Relaxed point defects in GaAgS2 (Pna21)

Each is one defect in a periodic cell, named by the atoms that it adds and removes. Nearby atoms may have rearranged, and its site needn't be the most stable one. Unless it was free, the lattice is the bulk crystal's, which may come from another functional.

S in place of one Ga atom (Ag16Ga15S33, charge +1), loosely relaxed in r2SCAN:
64
Lattice="-6.6322 -8.0429 6.4785 6.6322 -8.0429 6.4785 -6.6322 8.0429 6.4785" pbc="T T T"
S 0.654 -2.872 2.577
S -2.643 -1.13 2.587
Ga -0.474 -1.029 3.317
S -3.725 -3.181 5.512
S -0.414 -0.869 5.598
S -3.821 -7.013 5.699
S 2.664 -6.917 5.794
S -0.645 -5.144 5.801
S -3.971 1.127 5.801
S -6.158 -7.127 6.374
Ga -2.841 -5.052 6.443
Ga 0.471 -7.031 6.463
Ga 3.719 -5.002 6.452
Ag -6.097 -3.005 6.525
Ag -2.794 -1.045 6.536
Ga -6.164 1.016 6.456
Ga -2.866 3.012 6.461
Ag -6.042 4.978 6.548
Ag 0.538 -3.01 6.565
S 0.408 -7.177 8.747
S -2.964 -4.918 8.73
S 3.683 -4.888 8.744
S -6.258 0.877 8.741
S -2.951 3.165 8.743
S -6.257 -7.182 8.904
S 0.674 -10.937 9.022
S -2.634 -9.171 9.046
S -5.959 -2.892 9.046
S 0.65 -2.91 9.101
S -2.66 -1.098 9.074
Ga -0.446 -0.993 9.557
Ga 2.856 -11.056 9.702
Ga -3.782 -11.033 9.701
Ga -0.437 -9.059 9.701
Ag -0.633 -5.093 9.734
Ga -3.765 -3.019 9.692
Ga -7.081 -1.009 9.693
Ag -3.906 -7.068 9.776
Ag 2.754 -7.028 9.76
Ag -7.224 -5.043 9.754
Ag -3.928 1.059 9.755
Ag -7.179 3.014 9.763
S -3.769 -11.168 11.991
S -0.388 -8.909 11.989
S -10.344 -3.138 11.993
S -3.642 -3.127 11.982
S -6.985 -0.876 11.98
S -0.308 -0.792 12.02
S -0.756 -13.081 12.202
S -3.98 -6.902 12.28
S -0.661 -5.151 12.26
S -7.299 -5.121 12.276
Ga -6.174 -6.996 12.921
Ga -2.846 -5.031 12.945
Ag -2.749 -9.057 12.969
Ag -6.005 -2.999 12.98
Ag -9.296 -1.054 13.011
Ag -2.745 -1.005 13.027
S -6.224 -7.123 15.223
S -2.901 -4.883 15.227
S -2.641 -9.181 15.495
Ga -3.76 -11.042 16.183
Ag -3.852 -7.034 16.177
Ag -7.252 -5.012 16.223

Ag in place of one S atom (Ag17Ga16S31, charge +1), relaxed in r2SCAN:
64
Lattice="-6.6322 -8.0429 6.4785 6.6322 -8.0429 6.4785 -6.6322 8.0429 6.4785" pbc="T T T"
S 0.686 -2.916 2.566
S -2.61 -1.08 2.572
Ga -0.418 -1.046 3.248
S -3.629 -3.108 5.514
S -0.369 -0.868 5.533
S -3.967 -6.9 5.786
S 2.66 -6.909 5.81
S -0.65 -5.139 5.816
S -3.976 1.16 5.791
Ag -6.081 -3.08 5.995
Ga 3.736 -5.017 6.444
Ga -6.136 -7.072 6.476
Ga 0.466 -7.022 6.467
Ga -2.843 -5.032 6.459
Ag 0.599 -2.999 6.532
Ag -2.724 -0.948 6.534
Ga -6.161 1.041 6.471
Ga -2.863 3.03 6.49
Ag -6.062 5.028 6.523
S -2.955 -4.85 8.746
S 3.704 -4.787 8.733
S -6.138 -7.219 8.771
S 0.423 -7.142 8.759
Ag -6.233 -3.292 8.833
S -6.247 0.874 8.754
S -2.883 3.163 8.775
S -2.63 -9.159 9.038
S -2.692 -1.097 9.046
S 0.697 -10.914 9.06
S 0.634 -2.883 9.059
Ga -3.752 -11.04 9.702
Ga 2.906 -11.009 9.69
Ga -0.44 -9.026 9.693
Ag 2.801 -6.958 9.732
Ga -3.835 -2.965 9.694
Ga -7.056 -1.038 9.689
Ga -0.493 -1.008 9.715
Ag -3.776 -7.003 9.792
Ag -0.606 -5.043 9.754
Ag -3.908 1.053 9.759
Ag -7.183 3.004 9.771
Ag -7.565 -5.572 9.915
S -3.681 -11.16 11.99
S -0.411 -8.876 11.993
S -10.33 -3.12 12.023
S -3.707 -3.133 11.984
S -7.011 -0.864 11.985
S -0.391 -0.881 12.004
S -3.979 -6.903 12.3
S -7.284 -5.123 12.314
S -0.671 -5.139 12.277
S -0.671 -13.232 12.357
Ga -2.862 -5.022 12.947
Ag -2.756 -9.037 13.04
Ga -6.163 -7.024 12.966
Ag -6.032 -2.958 13.014
Ag -9.355 -0.988 13.004
Ag -2.738 -1.019 13.009
S -2.907 -4.865 15.235
S -6.252 -7.171 15.256
S -2.661 -9.144 15.547
Ga -3.819 -10.983 16.226
Ag -3.892 -6.995 16.212
Ag -7.159 -5.011 16.284

Ag in place of one S atom (Ag17Ga16S31, charge +3), loosely relaxed in r2SCAN:
64
Lattice="-6.6322 -8.0429 6.4785 6.6322 -8.0429 6.4785 -6.6322 8.0429 6.4785" pbc="T T T"
S 0.665 -2.977 2.569
S -2.576 -1.055 2.566
Ga -0.375 -1.065 3.227
S -3.665 -3.06 5.48
S -0.307 -0.883 5.524
S -3.936 -6.914 5.765
S 2.61 -6.897 5.845
S -0.656 -5.088 5.813
S -4.037 1.119 5.778
Ag -6.101 -3.148 5.963
Ga -2.862 -4.996 6.344
Ga 3.732 -5.016 6.45
Ga -6.231 1.028 6.393
Ga -6.124 -7.062 6.465
Ga 0.432 -6.95 6.533
Ag -2.669 -0.938 6.45
Ga -3.036 3.013 6.492
Ag -6.058 5.022 6.548
Ag 0.639 -2.993 6.559
S -3.278 -4.862 8.64
S 3.588 -4.836 8.731
S -6.13 0.805 8.694
S -6.094 -7.247 8.757
S 0.312 -7.067 8.809
S -2.878 3.125 8.761
S 0.713 -10.835 9.033
S -2.628 -9.22 9.024
S -2.512 -1.012 8.985
S 0.578 -2.864 9.067
Ag -0.885 -4.958 9.636
Ga -3.783 -11.093 9.693
Ga 2.933 -10.966 9.665
Ga -0.462 -9.004 9.733
Ag 2.707 -7.019 9.718
Ga -0.331 -0.858 9.709
Ag -3.743 -7.122 9.82
Ag -7.684 -5.696 9.792
Ga -2.841 -3.028 9.813
Ag -7.138 2.863 9.783
Ga -7.652 -0.308 9.854
Ag -3.851 1.062 9.851
Ag -5.57 -4.231 10.998
S -3.591 -3.054 11.93
S -6.949 -0.798 11.911
S -3.693 -11.181 11.971
S -0.439 -8.928 12.012
S -10.325 -3.086 12.023
S -0.339 -0.881 11.99
S -0.664 -5.121 12.197
S -0.702 -13.271 12.324
S -4.001 -6.747 12.271
S -7.435 -5.276 12.266
Ag -2.862 -8.937 12.764
Ga -6.144 -7.07 13.003
Ga -2.783 -4.955 13.001
Ag -9.256 -0.991 13.032
Ag -2.66 -0.873 13.02
Ag -6.857 -2.957 13.234
S -2.757 -9.251 15.322
S -6.103 -7.039 15.274
S -2.858 -4.836 15.255
Ga -3.895 -11.062 16.247
Ag -3.679 -7.06 16.191
Ag -7.149 -4.909 16.283

Ag in place of one S atom (Ag17Ga16S31, charge -1), loosely relaxed in r2SCAN:
64
Lattice="-6.6322 -8.0429 6.4785 6.6322 -8.0429 6.4785 -6.6322 8.0429 6.4785" pbc="T T T"
Ag -0.868 1.01 2.168
S 0.7 -2.951 2.619
S -2.406 -1.207 2.684
Ga 0.069 -0.899 3.562
S -3.713 -3.176 5.519
S -4.051 1.16 5.69
S -4.036 -6.911 5.811
S 2.691 -6.924 5.824
S -0.702 -5.186 5.808
S -0.456 -1.03 5.818
Ga 3.869 -5.002 6.371
Ag -6.113 -3.017 6.434
Ga -6.221 1.048 6.429
Ga 0.482 -7.027 6.457
Ga -6.308 -6.827 6.5
Ga -2.903 -5.085 6.48
Ag -2.923 -0.95 6.477
Ga -2.9 2.969 6.46
Ag 0.623 -3.165 6.575
Ag -6.084 5.1 6.56
S 3.872 -4.912 8.714
S -6.233 0.905 8.732
S -2.963 3.065 8.738
S 0.417 -7.144 8.753
S -3.147 -5.063 8.793
S 0.723 -10.802 8.966
S -5.908 -2.787 8.952
S -2.602 -1.222 8.997
S -2.723 -9.124 9.076
S 0.692 -3.028 9.079
Ag -4.814 -7.07 9.548
Ag 2.888 -7.15 9.572
Ga -3.747 -11.095 9.674
Ga 2.903 -11.013 9.704
Ga -0.511 -9.012 9.679
Ag -0.758 -5.1 9.733
Ga -3.737 -3.052 9.718
Ga -0.407 -1.095 9.7
Ga -7.102 -0.966 9.679
Ag -7.255 3.014 9.742
Ag -3.856 0.881 9.776
Ag -7.054 -4.666 10.023
S -0.701 -13.024 11.923
S -0.316 -0.844 11.921
S -3.725 -11.185 11.976
S -0.433 -8.883 11.976
S -10.305 -3.159 12.002
S -3.686 -3.099 12.005
S -7.046 -0.859 11.973
S -4.036 -6.878 12.16
S -0.706 -5.108 12.283
S -7.31 -5.26 12.381
Ag -2.82 -8.989 12.938
Ga -2.914 -5.038 12.936
Ag -6.074 -3.028 12.908
Ga -6.142 -7.169 13.029
Ag -9.408 -0.975 13.029
Ag -2.567 -0.995 13.127
S -2.987 -4.912 15.224
S -6.187 -7.21 15.289
S -2.65 -9.219 15.479
Ag -7.15 -4.921 15.905
Ga -3.745 -11.115 16.193
Ag -3.83 -7.078 16.282

Ag in place of one S atom (Ag17Ga16S31, charge -3), relaxed in r2SCAN:
64
Lattice="-6.6322 -8.0429 6.4785 6.6322 -8.0429 6.4785 -6.6322 8.0429 6.4785" pbc="T T T"
Ag -1.015 0.987 1.842
S 0.705 -2.892 2.719
S -2.535 -1.251 2.711
Ga -0.166 -0.814 3.497
S -3.658 -3.172 5.521
S -3.674 -6.877 5.596
S -4.061 1.158 5.746
S -0.396 -1.047 5.814
S -0.516 -5.076 5.894
Ga 0.48 -7.084 6.413
Ga -6.24 1.034 6.438
Ga -5.846 -6.687 6.525
Ga -2.729 -5.032 6.451
Ag -6.079 -2.973 6.481
Ag -2.851 -0.944 6.468
Ga -2.933 3.014 6.48
Ga 4.339 -5.589 6.637
Ag 1.038 -2.971 6.635
Ag -6.272 5.13 6.668
S 0.389 -7.176 8.738
S -6.367 0.903 8.728
S -3.017 3.055 8.745
S -3.092 -5.027 8.762
S 0.666 -10.818 8.927
S 3.628 -4.764 8.941
S -5.952 -2.83 9.003
S -2.652 -1.168 9.015
Ag -5.057 -6.94 9.128
S 0.597 -2.903 9.134
S -2.759 -9.145 9.199
Ag 2.889 -7.097 9.615
Ga 2.828 -11.083 9.694
Ga -0.533 -9.025 9.693
Ag -0.69 -5.076 9.697
Ga -3.753 -3.04 9.686
Ga -7.174 -0.999 9.693
Ag -4.015 0.911 9.705
Ga -3.745 -11.14 9.837
Ga -0.477 -1.005 9.773
Ag -7.244 3.073 9.83
Ag -7.274 -4.765 9.908
S -0.337 -13.043 11.828
S -3.437 -11.528 12.037
S -0.47 -8.882 11.994
S -3.654 -3.12 11.975
S -7.169 -0.896 11.977
S -0.208 -0.726 11.98
S -4.073 -6.912 12.072
S -10.442 -3.076 12.209
S -4.037 0.918 12.181
S -0.707 -5.119 12.258
S -7.337 -5.216 12.366
Ag -2.989 -9.159 12.878
Ga -2.931 -5.095 12.868
Ag -6.04 -2.996 12.854
Ga -6.169 -7.136 12.992
Ag -2.5 -0.994 13.129
Ag -9.481 -0.929 13.204
S -2.947 -4.909 15.154
S -6.203 -7.186 15.253
S -2.701 -9.234 15.471
Ag -7.223 -4.94 15.865
Ag -3.795 -7.07 16.082
Ga -3.876 -11.019 16.4

Ag in place of one S atom (Ag17Ga16S31, charge +2, atomic moments summing to 0.7 μB), loosely relaxed in r2SCAN:
64
Lattice="-6.6322 -8.0429 6.4785 6.6322 -8.0429 6.4785 -6.6322 8.0429 6.4785" pbc="T T T"
S 0.653 -2.989 2.577
Ga -0.433 -1.097 3.228
S -3.678 -3.034 5.436
S -0.37 -0.869 5.518
S -4.039 -6.887 5.712
S -3.99 1.145 5.84
S 2.569 -6.909 5.856
S -0.761 -5.083 5.911
Ag -6.106 -3.159 5.979
Ga -3.007 -4.985 6.389
Ga -6.194 -7.077 6.482
Ga 3.685 -5.028 6.48
Ag 0.591 -2.981 6.529
Ga -6.186 1.02 6.476
Ga -2.927 3.054 6.478
Ag -6.037 5.059 6.538
Ga 0.396 -6.935 6.553
Ag -2.699 -0.963 6.562
S -3.797 -4.613 8.531
S -6.114 -7.308 8.76
S 0.301 -7.076 8.836
S 3.502 -4.874 8.752
S -6.089 0.87 8.788
S -2.855 3.187 8.754
S 0.681 -10.854 8.941
S 4.013 -9.123 8.991
S 0.671 -2.785 9.036
S -2.67 -9.143 9.092
S -2.553 -1.066 9.06
Ga 2.872 -10.975 9.642
Ga -3.789 -11.054 9.706
Ga -0.471 -9.032 9.719
Ag -3.576 -6.844 9.705
Ga -0.373 -0.83 9.66
Ag 2.684 -7.105 9.794
Ag -7.8 -5.876 9.799
Ag -0.657 -4.962 9.804
Ag -3.705 1.077 9.848
Ga -2.5 -3.205 9.878
Ga -7.546 -0.336 9.918
Ag -7.156 2.921 9.856
Ag -5.424 -4.563 10.507
S -3.676 -3.141 11.945
S -3.718 -11.177 11.99
S -0.386 -8.924 12.017
S -10.304 -3.067 12.029
S -0.371 -0.881 11.957
S -7.098 -0.786 12.042
S -7.337 -5.19 12.215
S -3.967 -6.819 12.254
S -0.651 -5.141 12.329
S -0.747 -13.266 12.351
Ag -2.806 -8.961 12.802
Ga -6.145 -7.037 12.941
Ag -6.12 -2.992 12.897
Ag -2.712 -0.988 12.948
Ga -2.831 -4.973 13.026
Ag -9.475 -0.882 13.081
S -6.158 -7.004 15.224
S -2.873 -4.846 15.282
S -2.68 -9.208 15.371
Ga -3.821 -11.014 16.244
Ag -3.777 -7.058 16.151
Ag -7.149 -4.913 16.315

Ag in place of one S atom (Ag17Ga16S31, charge -2, atomic moments summing to 0.7 μB), relaxed in r2SCAN:
64
Lattice="-6.6322 -8.0429 6.4785 6.6322 -8.0429 6.4785 -6.6322 8.0429 6.4785" pbc="T T T"
Ag -1.084 1.005 1.828
S 0.716 -2.911 2.692
S -2.45 -1.215 2.704
Ga -0.057 -0.815 3.478
S -3.676 -3.182 5.522
S -3.819 -6.923 5.724
S -4.048 1.148 5.737
S 2.651 -7.067 5.768
S -0.418 -1.008 5.776
S -0.579 -5.091 5.893
Ga 0.488 -7.041 6.445
Ga -6.228 1.041 6.443
Ga -6.048 -6.75 6.464
Ga 4.188 -5.386 6.535
Ga -2.792 -5.063 6.468
Ag -6.07 -2.956 6.483
Ag -2.86 -0.963 6.485
Ga -2.914 2.994 6.473
Ag 0.945 -2.951 6.604
Ag -6.194 5.112 6.642
S -6.307 0.906 8.74
S -2.978 3.048 8.743
S 0.397 -7.156 8.757
S -3.16 -5.066 8.776
S 3.713 -4.833 8.837
S 0.728 -10.788 8.952
S -5.957 -2.823 9.006
S -2.65 -1.204 9.018
S 0.619 -2.96 9.102
S -2.732 -9.149 9.163
Ag -5.085 -6.904 9.208
Ag 2.872 -7.121 9.631
Ga 2.893 -11.055 9.704
Ga -0.518 -9.019 9.705
Ag -0.748 -5.089 9.715
Ga -3.769 -3.059 9.711
Ga -7.155 -0.979 9.691
Ga -0.457 -1.046 9.724
Ag -3.944 0.907 9.749
Ga -3.728 -11.134 9.778
Ag -7.231 3.049 9.828
Ag -7.211 -4.791 9.916
S -0.455 -13.012 11.852
S -0.25 -0.772 11.943
S -3.512 -11.453 12.018
S -0.469 -8.876 12.004
S -3.673 -3.13 11.999
S -7.11 -0.859 11.979
S -4.049 -6.902 12.102
S -10.404 -3.12 12.124
S -0.7 -5.113 12.273
S -7.322 -5.215 12.361
Ag -2.96 -9.114 12.903
Ga -2.914 -5.089 12.907
Ag -6.061 -2.988 12.894
Ga -6.15 -7.128 12.994
Ag -9.411 -1.012 13.149
Ag -2.524 -1.048 13.114
S -2.945 -4.918 15.197
S -6.209 -7.193 15.257
S -2.694 -9.21 15.481
Ag -7.17 -4.903 15.859
Ag -3.835 -7.06 16.193
Ga -3.833 -11.051 16.311

Ag in place of one Ga atom (Ag17Ga15S32, charge -2), relaxed in r2SCAN:
64
Lattice="-6.6322 -8.0429 6.4785 6.6322 -8.0429 6.4785 -6.6322 8.0429 6.4785" pbc="T T T"
S 0.645 -2.854 2.565
S -2.641 -1.135 2.579
Ga -0.437 -0.941 3.306
S -3.693 -3.194 5.508
S -0.463 -0.88 5.601
S -3.78 -6.955 5.751
S 2.685 -6.867 5.821
S -0.576 -5.114 5.78
S -3.995 1.153 5.772
Ga 0.499 -7.002 6.433
Ga -2.794 -5.113 6.404
Ga 3.802 -4.923 6.408
Ag -6.196 -6.991 6.467
Ag -6.065 -2.998 6.532
Ag 0.535 -2.975 6.54
Ag -2.846 -1.031 6.495
Ga -6.179 1.022 6.45
Ga -2.87 3.017 6.471
Ag -6.04 5.025 6.508
S 0.389 -7.176 8.727
S -2.911 -4.898 8.721
S 3.698 -4.877 8.727
S -6.242 0.864 8.736
S -2.991 3.153 8.747
S 0.677 -10.945 9.033
S -2.627 -9.177 9.038
S -6.217 -7.151 8.959
S 0.687 -2.93 9.019
S -2.698 -1.149 8.995
S -5.98 -2.916 9.052
Ga -3.806 -11.024 9.694
Ga 2.868 -11.041 9.715
Ga -0.441 -9.068 9.682
Ag 2.761 -7.025 9.711
Ag -0.578 -5.041 9.745
Ga -3.775 -3.034 9.682
Ga -0.506 -1.097 9.738
Ga -7.083 -1.028 9.692
Ag -7.188 3.023 9.734
Ag -3.866 -7.027 9.788
Ag -7.243 -5.056 9.806
Ag -3.884 0.994 9.787
S -0.458 -1.042 11.925
S -3.806 -11.113 11.97
S -0.361 -8.901 11.969
S -3.712 -3.167 11.976
S -10.304 -3.139 11.99
S -6.936 -0.87 11.968
S -0.754 -12.987 12.19
S -3.986 -6.927 12.327
S -7.304 -5.156 12.341
S -0.674 -5.161 12.274
Ga -2.869 -5.035 12.939
Ag -2.707 -9.072 12.977
Ga -6.191 -7.056 12.993
Ag -6.047 -3.017 12.995
Ag -9.305 -1.011 12.996
Ag -2.72 -0.988 12.998
S -2.92 -4.877 15.219
S -6.261 -7.224 15.263
S -2.639 -9.181 15.504
Ga -3.767 -11.058 16.177
Ag -3.881 -7.01 16.237
Ag -7.257 -5.064 16.2

Ag in place of one Ga atom (Ag17Ga15S32, charge -1, atomic moments summing to 0.8 μB), loosely relaxed in r2SCAN:
64
Lattice="-6.6322 -8.0429 6.4785 6.6322 -8.0429 6.4785 -6.6322 8.0429 6.4785" pbc="T T T"
S 0.653 -2.857 2.574
Ga -0.45 -0.961 3.313
S -3.694 -3.171 5.509
S -0.445 -0.887 5.603
S -3.829 -6.912 5.736
S 2.691 -6.891 5.813
S -0.596 -5.13 5.777
S -3.994 1.154 5.773
Ga 0.501 -7.006 6.446
Ga -2.804 -5.069 6.425
Ga 3.822 -4.974 6.433
Ag -6.205 -7.034 6.455
Ag -6.055 -2.961 6.533
Ag 0.557 -2.997 6.516
Ag -2.833 -1.014 6.502
Ga -6.178 1.024 6.452
Ga -2.871 3.017 6.473
Ag -6.038 5.007 6.518
S 0.391 -7.17 8.734
S -2.92 -4.896 8.732
S 3.714 -4.88 8.74
S -6.241 0.868 8.739
S -2.979 3.155 8.752
S -6.232 -7.161 8.946
S 0.668 -10.945 9.033
S -2.639 -9.171 9.022
S 0.688 -2.934 9.008
S -2.688 -1.142 9.005
S 3.988 -9.173 9.056
S -5.98 -2.909 9.055
Ga -3.796 -11.027 9.698
Ga 2.861 -11.04 9.708
Ga -0.446 -9.064 9.678
Ag 2.758 -7.023 9.716
Ag -0.58 -5.04 9.748
Ga -3.777 -3.022 9.687
Ga -0.497 -1.1 9.714
Ga -7.086 -1.02 9.688
Ag -7.188 3.024 9.726
Ag -3.87 -7.033 9.778
Ag -7.231 -5.055 9.814
Ag -3.887 0.996 9.774
S -0.459 -1.063 11.924
S -3.755 -11.158 11.983
S -0.376 -8.895 11.968
S -3.71 -3.157 11.981
S -10.313 -3.128 11.997
S -6.967 -0.86 11.976
S -0.694 -13.006 12.212
S -3.995 -6.919 12.317
S -0.681 -5.161 12.272
S -7.303 -5.147 12.342
Ga -2.872 -5.034 12.945
Ag -2.721 -9.065 12.969
Ga -6.194 -7.05 12.988
Ag -6.045 -3.006 12.986
Ag -9.31 -0.971 12.969
Ag -2.715 -1.004 12.998
S -2.923 -4.879 15.225
S -6.258 -7.218 15.265
S -2.643 -9.178 15.501
Ga -3.768 -11.056 16.179
Ag -3.885 -7.024 16.22
Ag -7.263 -5.076 16.214

Ga in place of one S atom (Ag16Ga17S31, charge +1), relaxed in r2SCAN:
64
Lattice="-6.6322 -8.0429 6.4785 6.6322 -8.0429 6.4785 -6.6322 8.0429 6.4785" pbc="T T T"
S 0.615 -2.828 2.588
S -2.585 -1.103 2.601
Ga -0.45 -1.003 3.541
S -3.711 -3.146 5.49
S -3.932 -6.904 5.683
S -4.051 1.128 5.746
S 2.664 -6.962 5.815
S -0.645 -5.153 5.76
S -0.495 -1 5.791
Ga 0.456 -7.043 6.426
Ga -6.125 -6.797 6.354
Ga -2.84 -5.049 6.362
Ga 3.773 -5.049 6.402
Ag -6.084 -2.984 6.433
Ga -6.232 1.032 6.432
Ga -2.927 2.972 6.456
Ag -6.114 5.056 6.524
Ag 0.604 -3.113 6.624
Ag -2.939 -0.978 6.581
S 0.324 -7.142 8.719
S 3.745 -4.956 8.726
S -3.085 -4.939 8.684
S -6.279 0.879 8.724
S -3 3.119 8.736
Ga -6.206 -7.089 8.791
S 0.667 -10.869 8.982
S -2.713 -9.187 9
S -5.956 -2.856 8.963
S 0.624 -2.953 9.122
S -2.644 -1.149 9.082
Ga -3.84 -11.082 9.696
Ga 2.857 -11.008 9.685
Ga -0.49 -9.032 9.671
Ag 2.68 -7.084 9.689
Ag -0.758 -5.076 9.739
Ga -3.782 -3.003 9.715
Ga -7.131 -0.996 9.679
Ag -7.214 3.035 9.7
Ag -3.695 -7.031 9.832
Ga -0.451 -1.025 9.771
Ag -3.938 0.979 9.77
Ag -7.262 -4.775 9.851
S -3.76 -11.211 11.979
S -0.448 -8.89 11.954
S -10.359 -3.174 11.995
S -3.754 -3.153 11.992
S -7.039 -0.889 11.962
S -0.332 -0.775 12.035
S -0.72 -13.073 12.091
S -4.034 -6.941 12.302
S -7.341 -5.251 12.285
S -0.723 -5.127 12.265
Ga -2.907 -5.031 12.95
Ag -6.134 -3.062 12.943
Ag -9.398 -1.015 12.946
Ag -2.767 -9.104 12.976
Ga -6.217 -7.122 13.021
Ag -2.666 -1.076 13.016
S -2.963 -4.877 15.225
S -6.256 -7.173 15.288
S -2.677 -9.244 15.49
Ag -7.235 -4.96 16.048
Ag -3.847 -7.073 16.128
Ga -3.798 -11.116 16.189

Ga in place of one S atom (Ag16Ga17S31, charge +3), relaxed in r2SCAN:
64
Lattice="-6.6322 -8.0429 6.4785 6.6322 -8.0429 6.4785 -6.6322 8.0429 6.4785" pbc="T T T"
S 0.67 -2.96 2.603
S -2.585 -1.044 2.583
Ga -0.4 -1.065 3.276
S -3.645 -3.084 5.498
S -0.347 -0.846 5.563
S -3.944 -6.896 5.763
S -0.634 -5.084 5.82
S -3.981 1.144 5.821
S 2.628 -6.967 5.878
Ga 3.682 -5.056 6.442
Ga -2.831 -5.01 6.392
Ga -6.183 1.048 6.403
Ga -6.106 -7.108 6.477
Ga 0.44 -6.956 6.549
Ag -2.71 -0.95 6.526
Ga -2.877 3.016 6.523
Ag 0.622 -2.951 6.572
Ag -6.072 5.004 6.58
Ga -6.578 -3.772 8.364
S -3.298 -4.891 8.664
S 3.675 -4.816 8.743
S -6.109 0.791 8.708
S -6.094 -7.251 8.77
S 0.349 -7.031 8.831
S -2.859 3.122 8.804
S 0.743 -10.819 8.969
S -2.635 -9.201 9.038
S -2.553 -1.083 9.048
S 0.598 -2.889 9.086
Ga -3.763 -11.083 9.704
Ga 2.936 -10.967 9.674
Ga -0.457 -8.989 9.678
Ag -0.914 -4.955 9.694
Ga -0.355 -0.892 9.713
Ag 2.76 -6.985 9.764
Ag -7.126 2.85 9.783
Ag -3.739 -7.11 9.876
Ag -7.572 -5.653 9.908
Ga -2.912 -3.09 9.916
Ga -7.626 -0.259 9.928
Ag -3.824 1.048 9.866
S -3.697 -11.197 11.993
S -0.421 -8.893 11.976
S -3.699 -3.131 11.999
S -0.341 -0.898 12
S -7.039 -0.791 12.003
S -10.339 -3.122 12.066
S -0.685 -5.127 12.23
S -0.706 -13.286 12.347
Ag 0.538 -11.157 12.331
S -3.97 -6.853 12.329
S -7.313 -5.143 12.294
Ag -2.792 -9.025 12.879
Ag -6.123 -3.011 12.928
Ga -6.145 -7.002 12.994
Ga -2.838 -5.004 13.006
Ag -9.375 -0.991 13.038
Ag -2.666 -1.042 13.033
S -6.155 -7.052 15.289
S -2.857 -4.845 15.274
S -2.714 -9.252 15.403
Ag -3.728 -7.054 16.191
Ga -3.875 -11.059 16.298
Ag -7.103 -4.856 16.253

Ga in place of one S atom (Ag16Ga17S31, charge -1), loosely relaxed in r2SCAN:
64
Lattice="-6.6322 -8.0429 6.4785 6.6322 -8.0429 6.4785 -6.6322 8.0429 6.4785" pbc="T T T"
S 0.619 -2.989 2.599
Ga -0.412 -0.974 3.218
S -3.741 -3.161 5.495
S -0.45 -0.982 5.599
S -3.969 -6.908 5.736
S 2.671 -6.93 5.841
S -0.651 -5.161 5.781
S -4.019 1.145 5.761
Ga -2.861 -5.06 6.39
Ga 3.828 -5.033 6.44
Ga -6.202 1.032 6.447
Ga -6.215 -7.005 6.516
Ga 0.468 -7.025 6.459
Ag -6.13 -3.078 6.451
Ag 0.584 -3.052 6.543
Ag -2.822 -1.002 6.493
Ga -2.889 2.991 6.485
Ag -6.049 5.103 6.557
S 0.38 -7.19 8.747
S -2.826 -4.797 8.684
S -6.237 0.906 8.739
S 3.907 -4.924 8.765
S -2.973 3.157 8.762
Ga -6.156 -6.936 8.904
S 0.57 -10.929 9.012
S 3.948 -9.205 9.049
S 0.734 -2.986 9.041
S -5.913 -2.769 8.961
S -2.627 -1.106 9.017
S -2.774 -9.092 9.077
Ga -3.845 -11.052 9.709
Ga 2.774 -11.014 9.689
Ga -0.543 -9.049 9.68
Ag 2.774 -7.025 9.69
Ga -3.746 -2.967 9.667
Ga -0.42 -1.091 9.672
Ga -7.082 -0.963 9.7
Ag -0.555 -5.084 9.798
Ag -3.877 1.006 9.797
Ag -7.308 2.964 9.75
Ag -3.786 -6.771 9.883
Ag -6.966 -4.827 9.927
S -0.356 -0.886 11.911
S -3.719 -11.203 12
S -0.383 -8.907 11.968
S -10.308 -3.157 11.999
S -3.72 -3.159 11.957
S -7.03 -0.862 11.988
S -0.699 -13.18 12.108
S -0.688 -5.124 12.304
S -3.965 -6.963 12.368
S -7.315 -5.201 12.381
Ga -6.206 -7.141 12.927
Ag -2.702 -9.119 13.006
Ga -2.891 -5.034 12.954
Ag -6.063 -3.01 12.955
Ag -2.646 -1.064 13.008
Ag -9.407 -0.977 13.009
S -6.212 -7.243 15.209
S -3.011 -4.872 15.227
S -2.631 -9.209 15.521
Ag -7.222 -5.114 16.09
Ga -3.705 -11.121 16.187
Ag -3.87 -7.061 16.198

Ga in place of one S atom (Ag16Ga17S31, charge -3), loosely relaxed in r2SCAN:
64
Lattice="-6.6322 -8.0429 6.4785 6.6322 -8.0429 6.4785 -6.6322 8.0429 6.4785" pbc="T T T"
S 0.685 -2.947 2.561
Ga -0.438 -1.088 3.218
S -3.708 -3.172 5.489
S -0.375 -0.877 5.507
S 2.668 -6.894 5.756
S -0.628 -5.103 5.824
S -3.965 -6.908 5.886
S -3.95 1.116 5.861
Ga 3.798 -5.038 6.413
Ga -6.177 -6.988 6.477
Ga 0.468 -7.025 6.496
Ga -2.819 -5.018 6.526
Ga -6.161 1.041 6.497
Ga -2.849 3.015 6.49
Ag -6.039 5.064 6.502
Ag 0.593 -2.984 6.577
Ag -5.974 -2.76 6.648
Ag -2.718 -1.098 6.576
S 3.352 -4.898 8.65
S -6.302 0.907 8.734
S -6.273 -7.244 8.761
S 0.539 -7.18 8.794
S -2.707 -4.888 8.762
S -2.942 3.169 8.774
S 0.661 -10.904 9.01
S 4.013 -9.223 9.009
S -2.672 -9.113 9.04
Ga -6.261 -3.464 9.002
S 0.653 -2.814 9.091
S -2.613 -1.12 9.074
Ga -6.982 -1.274 9.487
Ga -4.02 -3.018 9.587
Ga 2.857 -11.081 9.696
Ga -3.751 -11.011 9.698
Ga -0.459 -9.001 9.685
Ag -3.935 -6.848 9.71
Ga -0.475 -0.94 9.705
Ag -3.944 0.955 9.688
Ag -7.669 -5.335 9.791
Ag -0.412 -5.055 9.776
Ag -7.231 2.966 9.803
Ag 2.969 -7.093 9.865
S -3.69 -11.168 11.974
S -0.414 -8.848 11.957
S -10.322 -3.153 11.973
S -3.617 -3.154 12.014
S -6.99 -0.779 11.954
S -0.356 -0.833 12.002
S -0.651 -13.169 12.256
S -3.978 -6.884 12.252
S -7.309 -5.16 12.317
S -0.629 -5.13 12.286
Ga -6.161 -7.018 12.949
Ag -6.001 -2.917 12.899
Ag -2.758 -0.997 12.942
Ag -2.76 -9.025 13.02
Ga -2.836 -5.001 12.958
Ag -9.251 -1.05 12.982
S -6.211 -7.115 15.234
S -2.926 -4.924 15.252
S -2.753 -9.059 15.519
Ga -3.756 -10.946 16.143
Ag -7.206 -4.995 16.226
Ag -3.899 -6.987 16.347
